Relaxed structures: ZnTa2O6

In ZnTa2O6, every O atom was replaced by S or Se. Each began in the structure of ZnTa2O6, and the atoms and the lattice relaxed within its symmetry.

ZnTa2S6 (P42/mnm), unstable to distortion according to a learned potential, relaxed in PBEsol:
{"group": "P4_2/mnm", "cell": {"a": 5.822, "c": 10.52}, "sites": [["S", "4f", 0.2033, 0.7967, 0.5], ["S", "8j", 0.2025, 0.7975, 0.1723], ["Ta", "4e", 0, 0, 0.3391], ["Zn", "2a", 0, 0, 0]]}

ZnTa2Se6 (P42/mnm), unstable to distortion according to a learned potential, relaxed in PBEsol:
{"group": "P4_2/mnm", "cell": {"a": 6.114, "c": 10.985}, "sites": [["Se", "4f", 0.2077, 0.7923, 0.5], ["Se", "8j", 0.2021, 0.7979, 0.1727], ["Ta", "4e", 0, 0, 0.3431], ["Zn", "2a", 0, 0, 0]]}
